Relaxed surfaces of MnPd6Bi (P4/mmm)

Miller indices refer to the conventional cell with roughly a = 4.0 Å, c = 8.0 Å. A slab's termination, or an adsorbate's site, needn't be the most stable one. Unless it was free, the lattice is the bulk crystal's, which may come from another functional.

A (112) slab with Bi4Pd12 beyond the crystal's formula (Bi7Mn3Pd30, net moment 14.9 μB), relaxed in r2SCAN+rVV10:
40
Lattice="5.646 0 0 0 9.7346 0 0 0 23.7688" pbc="T T F"
Bi 2.823 8.052 7.136
Bi 0 3.251 7.178
Pd 1.4 0.764 7.266
Pd 4.246 0.764 7.266
Pd 2.823 3.253 7.266
Pd 0 8.06 7.337
Pd 1.401 5.667 7.359
Pd 4.245 5.667 7.359
Pd 0 1.619 9.566
Bi 2.823 1.636 9.553
Pd 1.402 4.086 9.628
Pd 4.244 4.086 9.628
Mn 0 6.433 9.605
Pd 2.823 6.432 9.604
Pd 1.406 8.824 9.56
Pd 4.24 8.824 9.56
Pd 1.417 7.176 11.836
Pd 4.229 7.176 11.836
Pd 1.417 2.47 11.932
Pd 4.229 2.47 11.932
Pd 0 4.823 11.884
Mn 2.823 4.823 11.884
Bi 0 9.69 11.884
Pd 2.823 9.69 11.884
Pd 1.402 5.559 14.141
Pd 4.244 5.559 14.141
Pd 1.406 0.821 14.209
Pd 4.24 0.821 14.209
Mn 0 3.213 14.163
Pd 2.823 3.213 14.165
Pd 0 8.027 14.203
Bi 2.823 8.01 14.216
Pd 0 1.585 16.432
Pd 1.401 3.978 16.409
Pd 4.245 3.978 16.409
Pd 2.823 6.393 16.503
Pd 1.4 8.881 16.503
Pd 4.246 8.881 16.503
Bi 2.823 1.593 16.633
Bi 0 6.394 16.591

A (112) slab with Bi4Pd16 beyond the crystal's formula (Bi6Mn2Pd28, net moment 10 μB), relaxed in r2SCAN+rVV10:
36
Lattice="5.646 0 0 0 9.7346 0 0 0 25.9583" pbc="T T F"
Pd 2.823 4.953 7.442
Bi 0 5.027 7.456
Bi 2.823 1.55 9.341
Pd 0 1.546 9.483
Pd 1.416 8.795 9.498
Pd 4.23 8.795 9.498
Pd 1.419 4.004 9.579
Pd 4.227 4.004 9.579
Pd 0 6.475 9.641
Pd 2.823 6.44 9.663
Pd 2.823 9.732 11.735
Pd 1.422 2.468 11.827
Pd 4.224 2.468 11.827
Bi 0 9.681 11.766
Pd 0 4.818 11.886
Mn 2.823 4.83 11.86
Pd 1.423 7.209 11.887
Pd 4.223 7.209 11.887
Pd 1.4 0.799 14.071
Pd 4.246 0.799 14.071
Mn 0 3.178 14.098
Pd 2.823 3.19 14.072
Pd 1.401 5.54 14.131
Pd 4.245 5.54 14.131
Pd 0 8.01 14.224
Bi 2.823 8.061 14.193
Pd 2.823 1.533 16.317
Pd 0 1.568 16.295
Pd 1.404 4.004 16.38
Pd 4.242 4.004 16.38
Pd 2.823 6.462 16.475
Pd 1.407 8.948 16.461
Pd 4.239 8.948 16.461
Bi 0 6.458 16.618
Bi 2.823 2.981 18.502
Pd 0 3.055 18.516
